Relaxed surfaces of WNa2O4 (Cmcm)

Miller indices refer to the conventional cell with roughly a = 6.2 Å, b = 9.4 Å, c = 7.2 Å. A slab's termination, or an adsorbate's site, needn't be the most stable one. Unless it was free, the lattice is the bulk crystal's, which may come from another functional.

A (010) slab (12 Na, 24 O and 6 W atoms), relaxed in r2SCAN:
42
Lattice="6.2001 0 0 0 7.1745 0 0 0 29.048" pbc="T T F"
O 0 0.338 7.496
O 0 3.249 7.496
Na 0 5.381 7.912
W 0 1.794 8.489
O 1.434 1.794 9.58
O 4.766 1.794 9.58
Na 3.1 0.094 9.886
Na 3.1 3.494 9.886
O 1.453 5.381 10.058
O 4.747 5.381 10.058
W 0 5.381 11.11
Na 0 1.794 11.575
O 3.1 0.351 12.164
O 3.1 3.236 12.164
O 0 3.953 12.158
O 0 6.809 12.158
Na 3.1 5.381 12.736
W 3.1 1.794 13.191
O 1.66 1.794 14.25
O 4.54 1.794 14.25
Na 0 0 14.524
Na 0 3.587 14.524
O 1.66 5.381 14.798
O 4.54 5.381 14.798
W 3.1 5.381 15.857
Na 3.1 1.794 16.312
O 0 0.365 16.89
O 0 3.222 16.89
O 3.1 3.938 16.884
O 3.1 6.824 16.884
Na 0 5.381 17.473
W 0 1.794 17.938
O 1.453 1.794 18.99
O 4.747 1.794 18.99
Na 3.1 3.681 19.162
Na 3.1 7.081 19.162
O 1.434 5.381 19.468
O 4.766 5.381 19.468
W 0 5.381 20.559
Na 0 1.794 21.136
O 0 3.926 21.552
O 0 6.836 21.552

A (100) slab (16 Na, 32 O and 8 W atoms), relaxed in r2SCAN with the first 24 atoms held:
56
Lattice="7.1745 0 0 0 9.4297 0 0 0 26.9944" pbc="T T F"
W 5.381 1.37 11.947
Na 1.794 1.769 11.947
O 3.939 2.399 11.947
O 6.823 2.399 11.947
Na 0 4.715 11.947
Na 3.587 4.715 11.947
O 0.351 7.031 11.947
O 3.236 7.031 11.947
Na 5.381 7.661 11.947
W 1.794 8.06 11.947
O 5.381 0.306 13.384
O 1.794 9.124 13.384
O 1.794 4.409 13.61
O 5.381 5.021 13.61
Na 0 0 15.047
Na 3.587 0 15.047
O 0.351 2.316 15.047
O 3.236 2.316 15.047
Na 5.381 2.946 15.047
W 1.794 3.345 15.047
W 5.381 6.085 15.047
Na 1.794 6.484 15.047
O 3.939 7.114 15.047
O 6.823 7.114 15.047
O 1.794 4.436 7.58
O 5.381 4.994 7.58
Na 5.381 2.86 7.975
Na 1.794 6.57 7.975
O 0.316 2.108 8.475
O 3.271 2.108 8.475
O 3.903 7.322 8.475
O 6.858 7.322 8.475
W 1.794 3.105 8.72
W 5.381 6.325 8.72
Na 0 0 9.171
Na 3.587 0 9.171
O 1.794 3.775 10.372
O 5.381 5.655 10.372
O 5.381 0.25 10.538
O 1.794 9.18 10.538
O 1.794 4.465 16.456
O 5.381 4.964 16.456
O 5.381 0.94 16.622
O 1.794 8.49 16.622
Na 0 4.715 17.824
Na 3.587 4.715 17.824
W 5.381 1.61 18.274
W 1.794 7.82 18.274
O 3.903 2.607 18.519
O 6.858 2.607 18.519
O 0.316 6.822 18.519
O 3.271 6.822 18.519
Na 1.794 1.855 19.019
Na 5.381 7.575 19.019
O 5.381 0.279 19.415
O 1.794 9.15 19.415

A (001) slab (16 Na, 32 O and 8 W atoms), relaxed in r2SCAN with the first 22 atoms held:
56
Lattice="5.6427 0 0 -1.1697 10.3611 0 0 0 29.1691" pbc="T T F"
O 4.474 1.221 12.791
W 2.795 1.838 12.791
Na -0.225 3.562 12.791
O 2.894 3.623 12.791
O 1.067 6.402 12.791
W -0.611 7.018 12.791
Na 2.011 8.743 12.791
O -0.512 8.804 12.791
O 1.935 1.272 14.233
O 4.171 6.453 14.233
Na 0 0 14.585
Na 2.236 5.181 14.585
O 0.302 3.908 14.936
O 2.538 9.089 14.936
Na 2.462 1.618 16.378
O 4.985 1.558 16.378
W 5.084 3.343 16.378
O 3.406 3.959 16.378
O 1.579 6.738 16.378
Na 4.698 6.799 16.378
W 1.678 8.523 16.378
O -0.001 9.14 16.378
Na -0.648 9.877 7.713
O -0.23 3.999 7.915
O 1.476 9.403 8.162
O 3.977 7.975 8.434
O 2.265 2.955 8.796
O -0.14 1.273 9.079
W 0.532 2.98 9.113
Na -0.596 5.987 9.09
W 2.398 8.281 9.198
Na 3.228 1.043 9.344
O 1.517 6.776 9.517
O 0.272 3.832 10.672
O 2.66 9.208 10.7
Na 2.2 5.186 11.112
Na 0.072 0.061 11.186
O 1.978 1.249 11.336
O 4.174 6.451 11.346
O 0.258 3.931 17.833
O 2.535 9.091 17.823
Na 2.164 5.119 17.983
Na -1.133 10.356 18.057
O 1.964 1.349 18.497
O 4.049 6.333 18.469
O -0.45 8.766 19.653
Na 4.651 4.138 19.825
W 4.311 7.261 19.971
W 1.705 2.2 20.056
O 2.376 3.908 20.09
Na 1.663 9.555 20.079
O -0.029 2.226 20.373
O 2.732 7.567 20.735
O -0.409 6.138 21.007
O 2.467 1.181 21.254
Na 1.715 5.665 21.457

A (111) slab (24 Na, 48 O and 12 W atoms), relaxed in r2SCAN with the first 30 atoms held:
84
Lattice="9.1276 0 0 -2.7652 10.9414 0 0 0 27.4202" pbc="T T F"
Na 5.639 1.425 11.61
Na 4.257 6.896 11.61
O 3.507 0.208 11.823
O 2.124 5.678 11.823
Na 2.708 3.223 11.872
Na 1.325 8.694 11.872
O 4.719 3.188 12.847
O 3.337 8.659 12.847
O 0.804 0.514 12.884
O -0.579 5.985 12.884
W 2.469 0.048 13.27
W 1.087 5.518 13.27
O 6.642 0.473 13.65
Na 8.459 2.138 13.71
O 5.26 5.943 13.65
Na 7.076 7.609 13.71
O 1.148 3.803 13.77
O -0.235 9.274 13.77
W 5.321 4.228 14.15
W 3.939 9.699 14.15
O 6.987 3.762 14.536
O 5.604 9.232 14.536
O 3.071 1.087 14.573
O 1.688 6.558 14.573
Na 5.083 1.052 15.548
Na 3.7 6.523 15.548
O 4.284 4.068 15.597
O 2.901 9.539 15.597
Na 2.151 2.85 15.81
Na 0.768 8.321 15.81
O 5.339 3.893 7.556
O 4.268 9.566 7.68
Na 5.933 1.739 7.938
Na 6.14 10.778 7.874
Na 4.701 7.135 8.137
O 6.795 7.844 8.413
O 1.645 10.563 8.405
O 8.169 1.908 8.476
O 2.818 4.84 8.524
W 4.382 4.18 9.007
W 3.068 9.676 8.992
Na 1.264 6.131 9.601
O 2.809 8.009 9.59
Na 2.838 0.778 9.695
O -0.526 4.586 9.729
O -1.81 10.301 9.768
O 4.305 2.601 9.87
W -0.363 2.828 9.902
W -1.722 8.511 9.921
O 5.168 5.455 10
O 1.327 2.428 10.234
O -0.072 7.95 10.248
O 3.764 10.666 10.288
Na 7.106 5.488 11.192
O 7.812 2.33 11.329
O 6.363 8.008 11.287
Na 5.666 10.838 11.414
Na -2.023 9.85 16.006
O 0.044 1.738 16.133
O -1.404 7.416 16.091
Na -0.698 4.258 16.228
O -0.121 10.022 17.132
O 6.48 1.796 17.172
O 5.081 7.318 17.186
O 1.24 4.291 17.42
W 8.13 1.236 17.499
W 6.771 6.919 17.518
O 2.103 7.145 17.55
O 6.934 5.16 17.691
Na 3.57 8.968 17.725
O 5.453 10.387 17.652
O 3.598 1.738 17.83
Na 5.143 3.616 17.819
W 3.34 0.07 18.428
W 2.025 5.566 18.413
O 3.589 4.906 18.896
O -1.761 7.838 18.944
O -0.387 1.902 19.008
O 1.998 10.125 19.015
Na 1.707 2.612 19.284
Na 0.475 8.008 19.483
Na -2.497 9.909 19.546
O 2.14 0.18 19.74
O 1.068 5.853 19.864
